Relaxed structures: CdTe/Cd0.125Mg0.875Te on Cd0.6875Mg0.3125Te(001)

Each layer is strained to the substrate's lattice, and an alloy is one quasirandom cell.

Bulk Cd0.125Mg0.875Te, strained in its (001) plane (2 Cd, 14 Mg and 16 Te atoms), relaxed in r2SCAN+rVV10:
32
Lattice="9.1981 0 0 0 9.1981 0 0 0 12.8248" pbc="T T T"
Mg 4.597 0 0.781
Mg 0.002 4.599 0.803
Mg 4.596 4.6 0.8
Cd 0.009 9.196 0.799
Te 2.333 -0.001 2.424
Te 2.299 4.599 2.406
Te 6.897 4.632 2.386
Te 6.872 9.172 2.404
Mg 2.299 2.302 4.007
Cd 6.896 2.307 4.01
Mg 2.3 6.896 4.011
Mg 6.898 6.897 4.026
Te 0.026 2.298 5.631
Te 4.57 2.301 5.635
Te 0.003 6.899 5.613
Te 4.596 6.897 5.615
Mg 0 4.601 7.215
Mg 4.598 4.601 7.216
Mg 0 9.195 7.218
Mg 4.598 9.195 7.215
Te 2.299 4.599 8.817
Te 6.898 4.598 8.814
Te 2.299 9.197 8.821
Te 6.897 9.196 8.817
Mg 2.302 2.299 10.42
Mg 6.896 2.299 10.416
Mg 2.302 6.897 10.419
Mg 6.896 6.897 10.42
Te 4.6 2.304 12.02
Te 9.197 2.326 12.002
Te 0.001 6.869 11.999
Te 4.598 6.895 12.018

A superlattice of the two layers (28 Cd, 20 Mg and 48 Te atoms), relaxed in r2SCAN:
96
Lattice="9.198 0 0 0 9.198 0 0 0 38.9176" pbc="T T T"
Cd 0.002 4.606 0.799
Cd 4.597 4.607 0.805
Cd 0.002 9.192 0.797
Cd 4.597 9.192 0.799
Te 6.9 4.601 2.444
Te 2.298 9.195 2.449
Te 6.899 9.197 2.441
Te 2.297 4.603 2.453
Cd 2.299 2.3 4.092
Cd 6.899 2.299 4.087
Cd 2.298 6.9 4.098
Cd 6.899 6.9 4.091
Te 4.6 2.3 5.735
Te 9.196 2.3 5.736
Te 4.6 6.899 5.739
Te 9.196 6.899 5.74
Cd 4.599 0.001 7.382
Cd 9.197 0.001 7.383
Cd 4.599 4.598 7.383
Cd 9.197 4.598 7.383
Te 2.299 0 9.028
Te 6.898 0 9.029
Te 2.299 4.599 9.029
Te 6.898 4.599 9.03
Cd 2.299 2.299 10.674
Cd 6.899 2.299 10.675
Cd 2.299 6.899 10.674
Cd 6.899 6.899 10.675
Te 0 2.298 12.322
Te 4.599 2.297 12.319
Te 0 6.9 12.322
Te 4.599 6.901 12.32
Cd -0.001 0 13.971
Cd 4.6 0 13.969
Cd -0.001 4.599 13.966
Cd 4.6 4.598 13.961
Te 2.301 0.002 15.616
Te 6.898 0 15.619
Te 2.303 4.597 15.607
Te 6.896 4.598 15.61
Cd 2.306 2.302 17.262
Cd 6.892 2.301 17.264
Cd 2.307 6.896 17.254
Cd 6.892 6.895 17.261
Te 0.001 2.329 18.906
Te 4.598 2.303 18.929
Te 0.004 6.864 18.898
Te 4.596 6.896 18.923
Mg 0.007 4.599 20.518
Mg 4.591 4.601 20.507
Cd 0.009 9.194 20.511
Mg 4.592 9.197 20.493
Te 2.301 4.601 22.108
Te 6.896 4.634 22.082
Te 2.336 9.196 22.136
Te 6.865 9.166 22.109
Mg 2.3 2.306 23.701
Cd 6.895 2.307 23.71
Mg 2.301 6.891 23.711
Mg 6.898 6.892 23.724
Te 0.031 2.3 25.327
Te 4.565 2.303 25.333
Te 0.003 6.898 25.303
Te 4.597 6.896 25.307
Mg 0.001 4.606 26.902
Mg 4.598 4.606 26.904
Mg 0.001 9.192 26.902
Mg 4.598 9.191 26.902
Te 6.898 -0.001 28.49
Te 2.301 4.6 28.49
Te 6.898 4.599 28.487
Te 2.3 9.197 28.493
Mg 2.307 2.3 30.078
Mg 6.893 2.3 30.077
Mg 2.307 6.898 30.076
Mg 6.893 6.898 30.078
Te 0.003 6.864 31.647
Te 0.001 2.331 31.652
Te 4.599 2.302 31.677
Te 4.598 6.897 31.673
Mg 4.594 0 33.255
Mg 0.007 4.599 33.278
Mg 4.592 4.601 33.268
Cd 0.01 9.195 33.268
Te 6.897 4.636 34.844
Te 2.301 4.601 34.87
Te 2.335 9.196 34.896
Te 6.868 9.165 34.869
Mg 2.3 2.307 36.459
Cd 6.895 2.308 36.466
Mg 2.302 6.891 36.471
Mg 6.898 6.892 36.484
Te 0.003 6.898 38.048
Te 0.028 2.301 38.07
Te 4.567 2.304 38.078
Te 4.597 6.897 38.054
